Relaxed structures: P21/m HfTe3(001) on F-43m AlAs(110)

1 cell of HfTe3(001) on 1 of AlAs(110), with [010] along [1-10]; the film is strained by +2.0% and −4.0% in the plane and +0.2% along its normal. The learned potential PET-MAD placed the film on the substrate, for up to three pairs of terminations. DFT then relaxed up to 6 Å on each side of the interface, with the rest of the substrate held and the rest of the film rigid, and the same atoms of each slab alone.

The interface (9 Al, 9 As, 4 Hf and 12 Te atoms), relaxed in r2SCAN+rVV10:
34
Lattice="4.0073 0 0 0 5.6672 0 0 0 50.4" pbc="T T F"
As 2 4.08 7.301
Al 4.004 5.238 7.98
Al 2.004 2.849 9.423
As 4.007 1.425 9.536
As 2.005 4.222 11.499
Al 0.002 5.653 11.539
As 0 1.417 13.522
Al 2.004 2.834 13.522
Al 0 0 15.525
As 2.004 4.25 15.525
As 0 1.417 17.529
Al 2.004 2.834 17.529
As 2.004 4.233 19.534
Al 0 5.653 19.518
As 0 1.419 21.523
Al 2.004 2.834 21.564
Al 0 5.346 23.209
As 2.003 4.067 23.655
Te 4.006 0.543 26.191
Te 4.005 3.28 26.597
Hf 2.001 1.826 28.102
Te 2.001 4.662 29.29
Te 4.005 1.811 30.254
Hf 4.005 4.657 31.46
Te 1.998 0.379 33.127
Te 2.004 3.243 33.092
Te 3.999 1.803 36.484
Te 0.001 4.597 36.552
Hf 2.001 3.177 38.17
Te 2 0.35 39.373
Te 4.005 3.176 40.347
Hf 4.006 0.346 41.547
Te 2 1.742 43.201
Te 2.005 4.608 43.194

The strained slab of P21/m HfTe3(001) alone (4 Hf and 12 Te atoms), relaxed in r2SCAN+rVV10:
16
Lattice="4.0073 0 0 0 5.6672 0 0 0 30.24" pbc="T T F"
Te 0.001 0.382 6.679
Te 4.004 3.161 6.727
Hf 2.002 1.761 8.415
Te 2.002 4.597 9.605
Te 4.006 1.76 10.565
Hf 4.006 4.596 11.772
Te 1.998 0.318 13.439
Te 2.005 3.181 13.404
Te 4 1.742 16.796
Te 0.002 4.536 16.864
Hf 2.002 3.115 18.482
Te 2.001 0.288 19.685
Te 4.006 3.114 20.66
Hf 4.007 0.285 21.859
Te 2.001 1.68 23.513
Te 2.006 4.546 23.507
